Relaxed surfaces of CaCdBeSeF4O4 (I-4m2)

Miller indices refer to the conventional cell with roughly a = 7.1 Å, c = 6.1 Å. A slab's termination, or an adsorbate's site, needn't be the most stable one. Unless it was free, the lattice is the bulk crystal's, which may come from another functional.

A (100) slab (3 Be, 3 Ca, 3 Cd, 12 F, 12 O and 3 Se atoms), relaxed in r2SCAN:
36
Lattice="6.1016 0 0 0 7.1051 0 0 0 24.6697" pbc="T T F"
O 0.423 0 7.465
F 0.998 3.553 7.668
O 2.617 1.253 8.624
O 2.617 5.853 8.624
Se 1.533 0 8.66
F 5.063 2.342 8.77
Ca 2.961 3.553 8.8
Be 6.077 3.553 8.785
F 5.063 4.763 8.77
Cd 4.634 0 8.877
O 0.615 0 10.037
F 0.912 3.553 10.073
F 4.065 0 11.116
O 3.517 3.553 11.062
Ca 0.065 0 12.335
Be 3.078 0 12.335
F 2.111 1.224 12.335
O 5.582 2.273 12.335
Cd 1.503 3.553 12.335
Se 4.555 3.553 12.335
O 5.582 4.832 12.335
F 2.111 5.881 12.335
F 4.065 0 13.554
O 3.517 3.553 13.608
O 0.615 0 14.633
F 0.912 3.553 14.597
Cd 4.634 0 15.792
F 5.063 2.342 15.9
Ca 2.961 3.553 15.869
Be 6.077 3.553 15.885
F 5.063 4.763 15.9
Se 1.533 0 16.009
O 2.617 1.253 16.046
O 2.617 5.853 16.046
F 0.998 3.553 17.002
O 0.423 0 17.204

A (310) slab (5 Be, 5 Ca, 5 Cd, 20 F, 20 O and 5 Se atoms), relaxed in r2SCAN with the first 24 atoms held:
60
Lattice="6.1016 0 0 -3.0508 11.2342 0 0 0 27.4979" pbc="T T F"
O 2.561 4.577 11.638
Se 1.525 3.37 12.04
Cd 4.576 3.37 12.04
F -2.075 10.847 12.004
F 0.976 7.127 12.077
O 2.561 2.163 12.443
F 5.126 1.16 12.777
O 3.541 7.462 13.08
Be 0 0 13.164
Ca 3.051 0 13.164
O 0.49 3.773 13.247
F 2.075 10.074 13.551
O -0.49 9.071 13.885
F 0.976 0.387 14.324
F 4.026 4.107 14.251
Se -1.525 7.864 14.287
Cd 1.525 7.864 14.287
O -0.49 6.657 14.69
F 2.075 5.654 15.024
O 3.541 0.721 15.327
Ca 0 4.494 15.411
Be 3.051 4.494 15.411
O 3.541 8.266 15.494
F 2.075 3.334 15.797
F 4.19 1.994 7.595
F 1.983 3.236 8.217
O 0.488 9.671 8.541
Be 3.089 2.254 8.634
Ca 0.034 2.213 8.711
F 2.161 1.009 9.06
O 5.706 0.018 9.263
Se 1.578 10.064 9.686
F 1.029 6.35 9.807
F 4.024 2.711 9.863
Cd -1.418 10.118 9.882
O 2.674 8.871 10.036
F -0.995 7.866 10.494
O 0.489 2.953 10.839
Be 0.017 6.717 10.875
Ca 2.995 6.74 10.908
O 0.653 10.474 10.994
F -1.011 5.566 11.23
O -0.51 2.357 16.216
F 0.852 8.61 16.438
Cd 1.51 1.107 16.457
Se 4.509 1.162 16.599
F 4.025 4.913 16.558
O 2.543 11.217 17.016
F -1.112 10.171 17.291
O 0.518 5.142 17.603
Ca 2.879 8.996 17.632
Be -0.085 9.034 17.658
O 3.437 1.561 17.761
F -1.105 7.89 18.077
O 2.446 6.886 18.503
Cd 4.527 5.707 18.655
F 0.93 9.409 18.713
Se 1.473 5.589 18.89
O 2.623 4.489 19.31
O 0.313 5.899 20.016

A (110) slab (3 Be, 3 Ca, 3 Cd, 12 F, 12 O and 3 Se atoms), relaxed in r2SCAN with the first 16 atoms held:
36
Lattice="5.8778 0 0 -2.7109 5.2154 0 0 0 29.3446" pbc="T T F"
O 4.245 0.418 11.786
O -1.078 4.797 11.786
F 0.338 2.223 12.534
F 2.829 2.993 12.534
Ca 0 0 13.399
Be 1.583 2.608 13.399
F 1.816 1.325 14.264
F 1.351 3.89 14.264
O 4.754 1.256 15.011
O -1.587 3.96 15.011
Cd 2.939 0 15.911
Se -1.355 2.608 15.911
O 3.216 2.189 16.811
O -0.049 3.026 16.811
F 1.245 0.385 17.558
F 1.921 4.83 17.558
F 1.172 0.578 7.509
F 1.995 4.637 7.509
Be 0 0 8.319
Ca 1.583 2.608 8.411
F -0.335 1.295 9.218
F 3.502 3.921 9.218
O 2.686 1.354 9.997
O 0.481 3.861 9.997
Se 2.939 0 10.888
Cd -1.355 2.608 10.89
Be 0 0 18.407
Ca 1.583 2.608 18.446
F -0.259 1.291 19.258
F 3.426 3.924 19.258
O 2.591 1.336 20.127
O 0.576 3.879 20.127
Cd -1.355 2.608 20.809
Se 2.939 0 21.057
O 4.215 0.576 21.923
O -1.048 4.639 21.923
